Relaxed point defects in Ru3Rh4 (I4/mmm)

Each is one defect in a periodic cell, named by the atoms that it adds and removes. Nearby atoms may have rearranged, and its site needn't be the most stable one. Unless it was free, the lattice is the bulk crystal's, which may come from another functional.

One Ru vacancy (Rh48Ru35), relaxed in r2SCAN:
83
Lattice="5.3572 8.0358 0 5.3572 -8.0358 0 -1.3393 4.0179 -13.2948" pbc="T T T"
Rh 5.337 -2.698 -11.462
Rh -0.019 2.7 -11.465
Rh 8.055 2.699 -11.463
Rh 8.054 5.338 -11.461
Rh 2.677 -0.001 -11.425
Rh 5.358 -0.001 -11.425
Rh 2.678 2.681 -11.436
Rh 5.356 2.681 -11.434
Rh 2.677 5.356 -11.435
Rh 5.357 5.355 -11.437
Rh 2.679 8.038 -11.425
Rh 5.357 8.039 -11.428
Rh 4.018 -4.019 -9.487
Rh 6.69 -1.351 -9.474
Rh 4.018 -1.342 -9.462
Rh 4.019 1.34 -9.462
Rh 1.333 1.351 -9.475
Rh 6.704 1.351 -9.474
Rh 1.342 4.019 -9.464
Rh 4.018 4.018 -9.462
Rh 6.693 4.018 -9.464
Rh 4.018 6.694 -9.463
Rh 6.703 6.686 -9.474
Rh 4.019 9.377 -9.464
Ru 2.681 -2.677 -7.577
Ru 5.355 -2.68 -7.576
Ru 2.672 0.008 -7.593
Ru 5.363 0.008 -7.592
Ru 8.029 -0.007 -7.593
Ru -0.001 2.674 -7.585
Ru 2.678 2.681 -7.574
Ru 5.358 2.681 -7.574
Ru 8.04 2.678 -7.577
Ru 2.68 5.353 -7.574
Ru 5.356 5.359 -7.582
Ru 5.363 8.028 -7.589
Ru 4.012 -4.01 -5.705
Ru 4.019 -1.341 -5.713
Ru 6.695 -1.335 -5.721
Ru 1.335 1.34 -5.718
Ru 4.017 1.337 -5.721
Ru 6.697 1.337 -5.721
Ru 9.376 1.344 -5.71
Ru 1.346 4.025 -5.702
Ru 4.012 4.01 -5.703
Ru 6.704 4.01 -5.702
Ru 4.02 6.698 -5.718
Ru 6.694 6.695 -5.718
Rh 5.356 -5.359 -3.831
Rh 2.672 -2.668 -3.821
Rh 5.357 -2.677 -3.831
Rh 2.682 0 -3.831
Rh 5.357 0 -3.833
Rh 8.033 -0.001 -3.83
Rh 2.671 2.667 -3.821
Rh 5.357 2.678 -3.832
Rh 8.042 2.667 -3.82
Rh 2.685 5.369 -3.821
Rh 5.357 5.359 -3.833
Rh 5.357 8.037 -3.807
Rh 4.019 -4.021 -1.867
Rh 6.697 -4.02 -1.87
Rh 4.018 -1.337 -1.858
Rh 6.698 -1.338 -1.86
Rh 4.019 1.337 -1.861
Rh 6.697 1.337 -1.859
Rh 4.017 4.019 -1.87
Rh 6.698 4.019 -1.869
Rh 1.321 -1.321 -1.834
Rh 1.32 1.319 -1.832
Rh 9.395 1.318 -1.83
Rh 4.039 6.716 -1.833
Ru 5.358 -5.344 0.001
Ru 2.671 -2.665 0
Ru 5.357 -2.727 -0.001
Ru 8.044 -2.662 0
Ru 2.688 0 0
Ru 5.357 0 0
Ru 8.027 0 0
Ru 2.671 2.662 0
Ru 5.357 2.727 0.001
Ru 8.044 2.665 0
Ru 5.356 5.344 -0.001

One Rh vacancy (Rh47Ru36), relaxed in r2SCAN:
83
Lattice="5.3572 8.0358 0 5.3572 -8.0358 0 -1.3393 4.0179 -13.2948" pbc="T T T"
Ru 4.018 -4.017 -13.273
Ru 4.017 -1.339 -13.291
Ru 4.017 1.339 -13.292
Ru 1.331 1.352 -13.284
Ru 6.706 1.352 -13.286
Ru 1.34 4.018 -13.293
Ru 4.019 4.018 -13.292
Ru 6.695 4.018 -13.293
Ru 1.331 6.684 -13.285
Ru 6.706 6.682 -13.283
Ru 4.017 9.375 -13.292
Rh 5.351 -2.685 -11.411
Rh 2.678 0 -11.429
Rh 5.358 0 -11.431
Rh -0.007 2.684 -11.413
Rh 2.674 2.681 -11.431
Rh 5.362 2.68 -11.431
Rh 8.042 2.684 -11.413
Rh 2.674 5.356 -11.433
Rh 5.36 5.356 -11.431
Rh 8.042 5.35 -11.41
Rh 2.677 8.036 -11.43
Rh 5.358 8.036 -11.429
Rh 4.019 -1.384 -9.461
Rh 6.689 -1.349 -9.459
Rh 1.332 1.348 -9.459
Rh 4.018 1.324 -9.467
Rh 6.705 1.349 -9.458
Rh 1.311 4.018 -9.465
Rh 4.019 4.018 -9.464
Rh 6.726 4.018 -9.464
Rh 4.018 6.711 -9.468
Rh 6.705 6.688 -9.459
Rh 4.018 9.421 -9.463
Ru 2.679 -2.68 -7.584
Ru 5.356 -2.682 -7.585
Ru 2.687 -0.001 -7.581
Ru 5.35 0 -7.582
Ru 8.045 -0.001 -7.581
Ru -0.001 2.682 -7.587
Ru 2.685 2.68 -7.578
Ru 5.35 2.679 -7.577
Ru 8.038 2.68 -7.586
Ru 2.684 5.355 -7.579
Ru 5.352 5.355 -7.578
Ru 5.348 8.035 -7.583
Ru 4.017 -4.018 -5.728
Ru 6.682 -1.357 -5.744
Ru 4.018 -1.336 -5.716
Ru 4.018 1.345 -5.715
Ru 9.375 1.337 -5.717
Ru 1.324 1.358 -5.746
Ru 6.71 1.357 -5.744
Ru 1.344 4.019 -5.717
Ru 4.017 4.019 -5.705
Ru 6.693 4.018 -5.718
Ru 4.018 6.692 -5.717
Ru 6.711 6.68 -5.745
Rh 5.356 -5.359 -3.837
Rh 2.678 -2.677 -3.833
Rh 5.356 -2.677 -3.832
Rh 2.674 0.002 -3.843
Rh 5.358 0.003 -3.843
Rh 8.033 -0.003 -3.843
Rh 2.676 2.677 -3.832
Rh 5.359 2.677 -3.831
Rh 8.037 2.678 -3.833
Rh 2.676 5.358 -3.831
Rh 5.359 5.36 -3.835
Rh 5.358 8.034 -3.842
Rh 4.016 -4.015 -1.855
Rh 6.698 -4.014 -1.854
Rh 1.337 -1.339 -1.862
Rh 4.018 -1.341 -1.862
Rh 6.697 -1.338 -1.865
Rh 1.337 1.339 -1.862
Rh 4.017 1.337 -1.866
Rh 6.697 1.338 -1.865
Rh 9.377 1.341 -1.86
Rh 4.016 4.014 -1.857
Rh 6.701 4.014 -1.854
Rh 4.02 6.697 -1.864
Ru 5.357 2.68 0.001
